Relaxed structures from a DFT study of Al(CH3CH(CH3)O)I adsorbed on Al-terminated Al3Ti(110)

They can include metastable forms and reference structures, such as a clean host or a free molecule. Learned potentials proposed many of the starting structures, and made any amorphous part.

A slab (Al67C3H7IOTi18), relaxed in rev-vdW-DF2 with the first 48 atoms held:
97
Lattice="10.842 0 0 -2.7105 12.9145 0 0 0 25" pbc="T T F"
Al 1.355 2.152 6
Al 4.066 2.152 6
Al 6.776 2.152 6
Al 9.487 2.152 6
Al -1.355 6.457 6
Al 1.355 6.457 6
Al 4.066 6.457 6
Al 6.776 6.457 6
Al -1.355 10.762 6
Al 1.355 10.762 6
Al 4.066 10.762 6
Al 6.776 10.762 6
Al 0 0 7.355
Ti 2.711 0 7.355
Al 5.421 0 7.355
Ti 8.132 0 7.355
Ti 0 4.305 7.355
Al 2.71 4.305 7.355
Ti 5.421 4.305 7.355
Al 8.132 4.305 7.355
Al 0 8.61 7.355
Ti 2.711 8.61 7.355
Al 5.421 8.61 7.355
Ti 8.131 8.61 7.355
Al 1.355 2.152 8.71
Al 4.066 2.152 8.71
Al 6.776 2.152 8.71
Al 9.487 2.152 8.71
Al -1.355 6.457 8.71
Al 1.355 6.457 8.71
Al 4.066 6.457 8.71
Al 6.776 6.457 8.71
Al -1.355 10.762 8.71
Al 1.355 10.762 8.71
Al 4.066 10.762 8.71
Al 6.776 10.762 8.71
Ti 0 0 10.066
Al 2.711 0 10.066
Ti 5.421 0 10.066
Al 8.132 0 10.066
Al 0 4.305 10.066
Ti 2.71 4.305 10.066
Al 5.421 4.305 10.066
Ti 8.132 4.305 10.066
Ti 0 8.61 10.066
Al 2.711 8.61 10.066
Ti 5.421 8.61 10.066
Al 8.131 8.61 10.066
Al 1.36 2.156 11.435
Al 4.069 2.151 11.378
Al 6.776 2.155 11.409
Al 9.487 2.157 11.382
Al 1.354 6.455 11.413
Al 4.065 6.456 11.408
Al 6.774 6.46 11.409
Al 9.485 6.458 11.41
Al -1.351 10.765 11.408
Al 1.358 10.752 11.389
Al 4.071 10.758 11.406
Al 6.784 10.765 11.41
Ti 2.731 0.001 12.775
Ti 8.14 0.001 12.778
Ti -0.013 4.298 12.789
Ti 5.416 4.305 12.78
Ti 2.718 8.606 12.787
Ti 8.136 8.618 12.791
Al 0.001 0.047 12.921
Al 2.743 12.889 12.913
Al 2.696 4.274 12.99
Al 8.118 4.322 12.957
Al 0.007 8.618 12.988
Al 5.428 8.608 12.97
Al 4.116 2.152 13.983
Al 9.438 2.171 14.011
Al 1.405 10.739 14.044
Al -1.369 10.767 14.046
Al 6.777 2.146 14.062
Al -1.35 6.456 14.064
Al 1.351 6.452 14.066
Al 4.06 6.456 14.059
Al 6.775 6.458 14.065
Al 4.09 10.764 14.062
Al 6.783 10.778 14.062
Al 1.274 2.212 14.211
Al 2.669 0.114 15.373
O 1.62 1.513 15.968
H 0.32 3.808 16.682
H 9.865 1.559 16.861
H 2.036 3.853 17.176
C 1.125 1.888 17.299
H 10.73 0.108 17.44
C 1.057 3.401 17.393
I 1.048 11.947 17.433
C -0.203 1.199 17.558
H 1.882 1.504 18.004
H 0.755 3.7 18.407
H 10.299 1.407 18.584

A slab (Al67C3H7IOTi18), relaxed in rev-vdW-DF2 with the first 48 atoms held:
97
Lattice="10.842 0 0 -2.7105 12.9145 0 0 0 25" pbc="T T F"
Al 1.355 2.152 6
Al 4.066 2.152 6
Al 6.776 2.152 6
Al 9.487 2.152 6
Al -1.355 6.457 6
Al 1.355 6.457 6
Al 4.066 6.457 6
Al 6.776 6.457 6
Al -1.355 10.762 6
Al 1.355 10.762 6
Al 4.066 10.762 6
Al 6.776 10.762 6
Al 0 0 7.355
Ti 2.711 0 7.355
Al 5.421 0 7.355
Ti 8.132 0 7.355
Ti 0 4.305 7.355
Al 2.71 4.305 7.355
Ti 5.421 4.305 7.355
Al 8.132 4.305 7.355
Al 0 8.61 7.355
Ti 2.711 8.61 7.355
Al 5.421 8.61 7.355
Ti 8.131 8.61 7.355
Al 1.355 2.152 8.71
Al 4.066 2.152 8.71
Al 6.776 2.152 8.71
Al 9.487 2.152 8.71
Al -1.355 6.457 8.71
Al 1.355 6.457 8.71
Al 4.066 6.457 8.71
Al 6.776 6.457 8.71
Al -1.355 10.762 8.71
Al 1.355 10.762 8.71
Al 4.066 10.762 8.71
Al 6.776 10.762 8.71
Ti 0 0 10.066
Al 2.711 0 10.066
Ti 5.421 0 10.066
Al 8.132 0 10.066
Al 0 4.305 10.066
Ti 2.71 4.305 10.066
Al 5.421 4.305 10.066
Ti 8.132 4.305 10.066
Ti 0 8.61 10.066
Al 2.711 8.61 10.066
Ti 5.421 8.61 10.066
Al 8.131 8.61 10.066
Al 1.354 2.151 11.408
Al 4.064 2.156 11.409
Al 6.775 2.154 11.41
Al 9.486 2.15 11.413
Al -1.353 6.447 11.389
Al 1.361 6.453 11.406
Al 4.073 6.46 11.41
Al 6.781 6.46 11.408
Al -1.353 10.761 11.378
Al 1.354 10.765 11.409
Al 4.066 10.766 11.382
Al 6.781 10.765 11.435
Ti 2.706 0 12.78
Ti 0.007 4.301 12.787
Ti 5.425 4.313 12.791
Ti 2.719 8.61 12.778
Ti 8.152 8.611 12.774
Ti 5.408 12.907 12.789
Al 0.032 8.584 12.913
Al 5.422 8.656 12.92
Al 5.408 0.018 12.957
Al 2.718 4.303 12.97
Al 8.138 4.313 12.988
Al 8.117 12.883 12.991
Al -1.305 6.433 14.044
Al 6.763 6.462 14.045
Al -1.306 10.762 13.984
Al 4.017 10.78 14.01
Al 9.482 2.147 14.066
Al 1.349 2.151 14.059
Al 4.064 2.153 14.065
Al 6.781 2.151 14.064
Al 1.379 6.459 14.062
Al 4.073 6.473 14.062
Al 1.356 10.755 14.062
Al 6.695 10.819 14.212
Al 8.093 8.721 15.373
O 7.039 10.117 15.968
H 5.648 12.359 16.689
H 4.44 10.055 16.844
H 7.36 12.466 17.186
C 6.524 10.467 17.298
I 9.184 7.64 17.431
H 5.357 8.64 17.43
C 6.398 11.976 17.399
C 5.222 9.726 17.547
H 7.291 10.109 18.006
H 6.084 12.258 18.415
H 4.866 9.92 18.57

A slab (Al67C3H7IOTi18), relaxed in rev-vdW-DF2 with the first 48 atoms held:
97
Lattice="10.842 0 0 -2.7105 12.9145 0 0 0 25" pbc="T T F"
Al 1.355 2.152 6
Al 4.066 2.152 6
Al 6.776 2.152 6
Al 9.487 2.152 6
Al -1.355 6.457 6
Al 1.355 6.457 6
Al 4.066 6.457 6
Al 6.776 6.457 6
Al -1.355 10.762 6
Al 1.355 10.762 6
Al 4.066 10.762 6
Al 6.776 10.762 6
Al 0 0 7.355
Ti 2.711 0 7.355
Al 5.421 0 7.355
Ti 8.132 0 7.355
Ti 0 4.305 7.355
Al 2.71 4.305 7.355
Ti 5.421 4.305 7.355
Al 8.132 4.305 7.355
Al 0 8.61 7.355
Ti 2.711 8.61 7.355
Al 5.421 8.61 7.355
Ti 8.131 8.61 7.355
Al 1.355 2.152 8.71
Al 4.066 2.152 8.71
Al 6.776 2.152 8.71
Al 9.487 2.152 8.71
Al -1.355 6.457 8.71
Al 1.355 6.457 8.71
Al 4.066 6.457 8.71
Al 6.776 6.457 8.71
Al -1.355 10.762 8.71
Al 1.355 10.762 8.71
Al 4.066 10.762 8.71
Al 6.776 10.762 8.71
Ti 0 0 10.066
Al 2.711 0 10.066
Ti 5.421 0 10.066
Al 8.132 0 10.066
Al 0 4.305 10.066
Ti 2.71 4.305 10.066
Al 5.421 4.305 10.066
Ti 8.132 4.305 10.066
Ti 0 8.61 10.066
Al 2.711 8.61 10.066
Ti 5.421 8.61 10.066
Al 8.131 8.61 10.066
Al 1.356 2.148 11.386
Al 4.069 2.15 11.434
Al 9.486 2.15 11.406
Al 6.778 2.155 11.38
Al -1.35 6.462 11.406
Al 1.362 6.455 11.407
Al 4.07 6.453 11.405
Al 6.78 6.467 11.393
Al -1.356 10.762 11.412
Al 1.355 10.765 11.412
Al 4.063 10.763 11.408
Al 6.773 10.758 11.408
Ti 2.697 0.006 12.791
Ti 8.124 0.001 12.783
Ti 0.007 4.303 12.779
Ti 5.44 4.305 12.774
Ti 2.716 8.605 12.793
Ti 8.139 8.608 12.786
Al 2.708 4.257 12.909
Al 8.161 4.333 12.914
Al 5.408 0.03 12.988
Al 0.009 8.616 12.971
Al 5.429 8.595 12.988
Al 8.115 12.897 12.955
Al 1.302 2.129 14.018
Al 6.819 2.159 13.992
Al 4.053 6.446 14.044
Al 9.484 2.161 14.059
Al 1.362 6.444 14.059
Al -1.329 6.457 14.062
Al 6.83 6.479 14.055
Al -1.355 10.765 14.066
Al 1.353 10.771 14.067
Al 4.064 10.761 14.059
Al 6.772 10.759 14.063
Al 3.982 2.092 14.191
Al 5.348 4.188 15.38
O 4.248 2.815 15.947
H 2.064 4.156 16.714
H 2.701 1.752 16.779
C 3.423 2.516 17.125
I 6.565 5.327 17.348
C 2.668 3.764 17.548
H 4.834 1.036 17.832
H 3.362 4.548 17.886
C 4.306 1.924 18.208
H 1.987 3.529 18.38
H 5.05 2.659 18.549
H 3.692 1.624 19.07

A slab (Al67C3H7IOTi18), relaxed in rev-vdW-DF2 with the first 48 atoms held:
97
Lattice="10.842 0 0 -2.7105 12.9145 0 0 0 25" pbc="T T F"
Al 1.355 2.152 6
Al 4.066 2.152 6
Al 6.776 2.152 6
Al 9.487 2.152 6
Al -1.355 6.457 6
Al 1.355 6.457 6
Al 4.066 6.457 6
Al 6.776 6.457 6
Al -1.355 10.762 6
Al 1.355 10.762 6
Al 4.066 10.762 6
Al 6.776 10.762 6
Al 0 0 7.355
Ti 2.711 0 7.355
Al 5.421 0 7.355
Ti 8.132 0 7.355
Ti 0 4.305 7.355
Al 2.71 4.305 7.355
Ti 5.421 4.305 7.355
Al 8.132 4.305 7.355
Al 0 8.61 7.355
Ti 2.711 8.61 7.355
Al 5.421 8.61 7.355
Ti 8.131 8.61 7.355
Al 1.355 2.152 8.71
Al 4.066 2.152 8.71
Al 6.776 2.152 8.71
Al 9.487 2.152 8.71
Al -1.355 6.457 8.71
Al 1.355 6.457 8.71
Al 4.066 6.457 8.71
Al 6.776 6.457 8.71
Al -1.355 10.762 8.71
Al 1.355 10.762 8.71
Al 4.066 10.762 8.71
Al 6.776 10.762 8.71
Ti 0 0 10.066
Al 2.711 0 10.066
Ti 5.421 0 10.066
Al 8.132 0 10.066
Al 0 4.305 10.066
Ti 2.71 4.305 10.066
Al 5.421 4.305 10.066
Ti 8.132 4.305 10.066
Ti 0 8.61 10.066
Al 2.711 8.61 10.066
Ti 5.421 8.61 10.066
Al 8.131 8.61 10.066
Al 1.358 2.143 11.391
Al 4.071 2.148 11.405
Al 6.783 2.155 11.409
Al 9.491 2.156 11.409
Al -1.351 6.46 11.431
Al 1.358 6.456 11.382
Al 4.065 6.46 11.408
Al 6.776 6.462 11.386
Al -1.356 10.76 11.414
Al 1.355 10.761 11.408
Al 4.064 10.765 11.409
Al 6.775 10.763 11.409
Ti 8.136 0.009 12.791
Ti 0.019 4.306 12.773
Ti 5.429 4.306 12.779
Ti 2.705 8.609 12.781
Ti 8.119 8.604 12.791
Ti 0.008 12.912 12.788
Al 2.74 4.279 12.915
Al 8.13 4.351 12.91
Al 0.008 0.011 12.992
Al -0.012 8.582 12.988
Al 5.407 8.626 12.956
Al 2.718 12.912 12.97
Al 9.473 2.162 14.047
Al 1.401 6.453 13.992
Al 6.724 6.478 14.018
Al 1.406 2.133 14.054
Al 4.091 2.154 14.06
Al 6.784 2.167 14.061
Al 4.064 6.45 14.062
Al -1.359 10.756 14.068
Al 1.35 10.762 14.059
Al 4.065 10.763 14.065
Al 6.781 10.761 14.063
Al 9.406 6.516 14.185
Al -0.073 4.424 15.377
O -1.166 5.805 15.944
H 7.492 4.5 16.765
H 8.155 6.897 16.782
C 8.873 6.131 17.129
I 1.144 3.279 17.343
C 8.112 4.898 17.584
H -0.531 7.608 17.79
H 8.804 4.112 17.923
C -1.062 6.731 18.189
H 7.448 5.154 18.422
H -0.32 5.995 18.53
H 9.184 7.052 19.055

A slab (Al67C3H7IOTi18), relaxed in rev-vdW-DF2 with the first 48 atoms held:
97
Lattice="10.842 0 0 -2.7105 12.9145 0 0 0 25" pbc="T T F"
Al 1.355 2.152 6
Al 4.066 2.152 6
Al 6.776 2.152 6
Al 9.487 2.152 6
Al -1.355 6.457 6
Al 1.355 6.457 6
Al 4.066 6.457 6
Al 6.776 6.457 6
Al -1.355 10.762 6
Al 1.355 10.762 6
Al 4.066 10.762 6
Al 6.776 10.762 6
Al 0 0 7.355
Ti 2.711 0 7.355
Al 5.421 0 7.355
Ti 8.132 0 7.355
Ti 0 4.305 7.355
Al 2.71 4.305 7.355
Ti 5.421 4.305 7.355
Al 8.132 4.305 7.355
Al 0 8.61 7.355
Ti 2.711 8.61 7.355
Al 5.421 8.61 7.355
Ti 8.131 8.61 7.355
Al 1.355 2.152 8.71
Al 4.066 2.152 8.71
Al 6.776 2.152 8.71
Al 9.487 2.152 8.71
Al -1.355 6.457 8.71
Al 1.355 6.457 8.71
Al 4.066 6.457 8.71
Al 6.776 6.457 8.71
Al -1.355 10.762 8.71
Al 1.355 10.762 8.71
Al 4.066 10.762 8.71
Al 6.776 10.762 8.71
Ti 0 0 10.066
Al 2.711 0 10.066
Ti 5.421 0 10.066
Al 8.132 0 10.066
Al 0 4.305 10.066
Ti 2.71 4.305 10.066
Al 5.421 4.305 10.066
Ti 8.132 4.305 10.066
Ti 0 8.61 10.066
Al 2.711 8.61 10.066
Ti 5.421 8.61 10.066
Al 8.131 8.61 10.066
Al 6.773 2.149 11.407
Al 1.355 2.155 11.411
Al 4.063 2.154 11.408
Al 9.486 2.152 11.412
Al -1.354 6.454 11.382
Al 1.36 6.453 11.438
Al 4.067 6.459 11.376
Al 6.775 6.455 11.407
Al -1.348 10.76 11.408
Al 1.36 10.758 11.405
Al 4.069 10.772 11.393
Al 6.782 10.768 11.408
Ti 8.139 0 12.786
Ti -0.013 4.311 12.787
Ti 5.415 4.306 12.782
Ti 2.731 8.609 12.777
Ti 8.14 8.609 12.777
Ti 0.006 12.911 12.792
Al 0.001 8.56 12.921
Al 5.454 8.638 12.912
Al 0.009 0.004 12.972
Al 2.696 4.338 12.989
Al 8.117 4.286 12.956
Al 2.717 12.904 12.984
Al 9.44 6.436 14.011
Al 4.114 6.46 13.983
Al 1.343 10.756 14.043
Al 4.118 10.788 14.046
Al 1.354 2.16 14.065
Al 4.064 2.153 14.06
Al 6.773 2.151 14.064
Al 9.489 2.155 14.066
Al 6.779 6.466 14.059
Al -1.348 10.747 14.061
Al 6.801 10.761 14.066
Al 1.273 6.397 14.217
Al 2.675 8.499 15.377
O 1.621 7.101 15.972
H 0.151 4.904 16.681
H -0.985 7.244 16.816
H 1.853 4.745 17.198
C 1.08 6.77 17.296
C 0.905 5.265 17.399
H -0.032 8.632 17.41
I 3.757 9.58 17.439
C -0.202 7.551 17.529
H 1.849 7.105 18.012
H 0.57 4.996 18.411
H -0.577 7.372 18.547
